Relaxed structures: Mg0.1875Zn0.8125O/Mg0.0625Cd0.125Zn0.8125O on GaN(0001)

Each layer is strained to the substrate's lattice, and an alloy is one quasirandom cell.

Bulk Mg0.0625Cd0.125Zn0.8125O, strained in its (0001) plane (2 Cd, 1 Mg, 16 O and 13 Zn atoms), relaxed in r2SCAN+rVV10:
32
Lattice="6.364 0 0 -3.182 5.5114 0 0 0 10.8684" pbc="T T T"
O 0.001 3.788 0.539
O 1.703 0.884 0.553
O 4.663 0.885 0.562
O 3.181 3.652 0.647
Zn -1.594 4.603 1.294
Zn 1.593 4.604 1.3
Zn 3.181 1.832 1.392
Cd 0.004 1.842 1.455
O -1.703 4.671 3.249
O 1.687 4.671 3.257
O 3.176 1.836 3.375
O -0.007 1.758 3.586
Zn 1.617 0.898 4.142
Zn 4.733 0.901 4.149
Zn 3.178 3.687 4.056
Cd -0.013 3.787 4.248
O 3.173 3.676 6.041
O 1.605 0.885 6.111
O 4.763 0.876 6.117
O 0.016 3.666 6.385
Zn -0.003 1.775 6.846
Zn 3.19 1.845 6.789
Zn -1.637 4.577 6.87
Mg 1.642 4.588 6.873
O 3.187 1.851 8.748
O 0.003 1.814 8.816
O -1.62 4.583 8.819
O 1.629 4.589 8.814
Zn 1.617 0.918 9.485
Zn 4.755 0.916 9.498
Zn 0.009 3.678 9.453
Zn 3.18 3.649 9.559

A superlattice of the two layers (4 Cd, 7 Mg, 48 O and 37 Zn atoms), relaxed in r2SCAN:
96
Lattice="6.364 0 0 -3.182 5.5114 0 0 0 32.1293" pbc="T T T"
O 3.184 3.646 0.574
O 1.606 0.895 0.651
O 4.762 0.895 0.651
O 0.002 3.649 0.895
Mg 0.002 1.772 1.326
Mg 3.184 1.819 1.299
Zn -1.633 4.587 1.38
Zn 1.637 4.587 1.38
O 0.002 1.806 3.277
O 3.184 1.855 3.253
O -1.619 4.581 3.332
O 1.623 4.581 3.332
Zn 0.002 3.657 3.945
Zn 1.608 0.921 3.977
Zn 4.76 0.921 3.977
Mg 3.184 3.652 4.002
O 1.597 0.92 5.933
O 4.769 0.92 5.933
O 0.001 3.67 5.914
O 3.183 3.665 5.937
Zn 0.001 1.838 6.609
Zn 3.183 1.836 6.634
Zn -1.589 4.588 6.609
Zn 1.591 4.588 6.609
O 0 1.838 8.566
O 3.182 1.835 8.585
O -1.588 4.592 8.563
O 1.589 4.592 8.563
Zn 3.182 3.682 9.247
Zn 1.587 0.912 9.254
Zn 4.778 0.912 9.254
Zn 0 3.677 9.253
O 1.586 0.928 11.207
O 4.778 0.928 11.207
O 0 3.657 11.207
O 3.182 3.659 11.197
Mg 3.182 1.826 11.837
Mg 0 1.827 11.866
Zn -1.592 4.597 11.868
Zn 1.592 4.597 11.867
O -0.001 1.841 13.815
O 3.182 1.872 13.775
O -1.615 4.585 13.824
O 1.612 4.586 13.824
Zn 1.615 0.926 14.47
Zn 4.748 0.926 14.471
Zn -0.001 3.689 14.481
Mg 3.18 3.667 14.512
O 1.695 0.889 16.412
O 4.665 0.888 16.412
O -0.003 3.799 16.429
O 3.177 3.664 16.471
Zn -1.612 4.611 17.147
Zn 3.181 1.847 17.215
Zn 1.604 4.611 17.152
Cd -0.001 1.842 17.307
O -1.712 4.688 19.101
O 1.688 4.685 19.108
O 3.173 1.85 19.209
O -0.012 1.775 19.443
Zn 3.173 3.696 19.893
Zn 1.617 0.918 19.975
Zn 4.724 0.918 19.983
Cd -0.018 3.806 20.079
O 1.603 0.888 21.946
O 3.166 3.679 21.88
O 4.757 0.871 21.954
O 0.011 3.669 22.22
Zn 3.188 1.846 22.611
Zn -0.009 1.777 22.662
Zn -1.642 4.579 22.693
Mg 1.634 4.584 22.695
O 0.003 1.815 24.636
O 3.188 1.854 24.571
O -1.619 4.588 24.644
O 1.628 4.59 24.632
Zn 1.618 0.922 25.295
Zn 4.756 0.918 25.303
Zn 0.008 3.678 25.261
Zn 3.18 3.652 25.364
O 1.705 0.887 27.234
O 4.665 0.888 27.24
O 0.002 3.785 27.221
O 3.183 3.651 27.325
Zn -1.594 4.604 27.957
Zn 1.596 4.605 27.961
Cd 0.005 1.838 28.13
Zn 3.184 1.833 28.061
O -1.704 4.681 29.917
O 1.702 4.68 29.92
O 3.181 1.836 30.05
O -0.001 1.765 30.27
Zn 3.182 3.69 30.713
Zn 1.623 0.898 30.816
Zn 4.739 0.898 30.816
Cd -0.003 3.806 30.886

A superlattice of the two layers (3 Cd, 6 Mg, 48 O and 39 Zn atoms), relaxed in r2SCAN:
96
Lattice="6.364 0 0 -3.182 5.5114 0 0 0 32.1293" pbc="T T T"
O 0.001 1.813 0.642
O 3.187 1.851 0.616
O -1.618 4.583 0.671
O 1.631 4.582 0.651
Zn 1.607 0.916 1.325
Zn 4.763 0.907 1.328
Zn 0.011 3.674 1.287
Mg 3.184 3.657 1.35
O 1.598 0.919 3.287
O 4.769 0.918 3.289
O 0.003 3.672 3.262
O 3.184 3.665 3.29
Zn 0.001 1.839 3.963
Zn 3.183 1.837 3.992
Zn -1.587 4.587 3.967
Zn 1.591 4.587 3.968
O 0.001 1.837 5.926
O 3.183 1.835 5.948
O -1.589 4.59 5.926
O 1.592 4.59 5.928
Zn 1.588 0.912 6.619
Zn 4.779 0.912 6.619
Zn 0.001 3.676 6.617
Zn 3.184 3.68 6.621
O 1.589 0.924 8.577
O 4.78 0.924 8.577
O 0.002 3.653 8.576
O 3.184 3.653 8.581
Mg 0.002 1.823 9.239
Mg 3.184 1.815 9.223
Zn -1.586 4.595 9.246
Zn 1.59 4.595 9.245
O 0.002 1.836 11.189
O 3.184 1.852 11.168
O -1.6 4.586 11.21
O 1.603 4.585 11.209
Zn 1.607 0.924 11.877
Zn 4.761 0.923 11.877
Zn 0.002 3.675 11.888
Mg 3.183 3.663 11.872
O 1.606 0.927 13.835
O 4.759 0.925 13.835
O 3.181 3.653 13.817
O 0.001 3.677 13.857
Zn 0 1.825 14.507
Zn -1.609 4.595 14.508
Zn 1.61 4.595 14.514
Zn 3.183 1.84 14.57
O -0.004 1.736 16.456
O 3.182 1.833 16.546
O -1.701 4.657 16.45
O 1.69 4.654 16.457
Zn 1.579 0.923 17.224
Zn 4.781 0.923 17.232
Zn 3.181 3.675 17.225
Cd -0.011 3.691 17.336
O 1.584 0.904 19.205
O 4.779 0.89 19.214
O 3.167 3.679 19.2
O 0.012 3.67 19.486
Zn 3.188 1.836 19.885
Zn -0.007 1.788 19.975
Zn -1.634 4.594 19.968
Mg 1.628 4.601 19.97
O 0.004 1.821 21.945
O 3.189 1.851 21.854
O -1.614 4.593 21.926
O 1.624 4.598 21.912
Zn 1.623 0.923 22.592
Zn 4.754 0.919 22.602
Zn 0.01 3.687 22.561
Zn 3.18 3.657 22.643
O 1.705 0.888 24.534
O 4.663 0.887 24.542
O 0.002 3.792 24.522
O 3.181 3.657 24.612
Zn -1.597 4.606 25.262
Zn 1.597 4.606 25.273
Cd 0.004 1.843 25.425
Zn 3.183 1.84 25.359
O -1.712 4.686 27.226
O 1.689 4.684 27.237
O 3.173 1.852 27.354
O -0.01 1.77 27.565
Zn 3.174 3.7 28.038
Zn 1.616 0.914 28.115
Zn 4.728 0.916 28.121
Cd -0.018 3.802 28.207
O 3.161 3.681 30.036
O 1.601 0.892 30.09
O 4.751 0.878 30.096
O 0.004 3.673 30.35
Zn -0.012 1.783 30.801
Zn 3.183 1.844 30.773
Zn -1.64 4.586 30.845
Mg 1.619 4.593 30.839
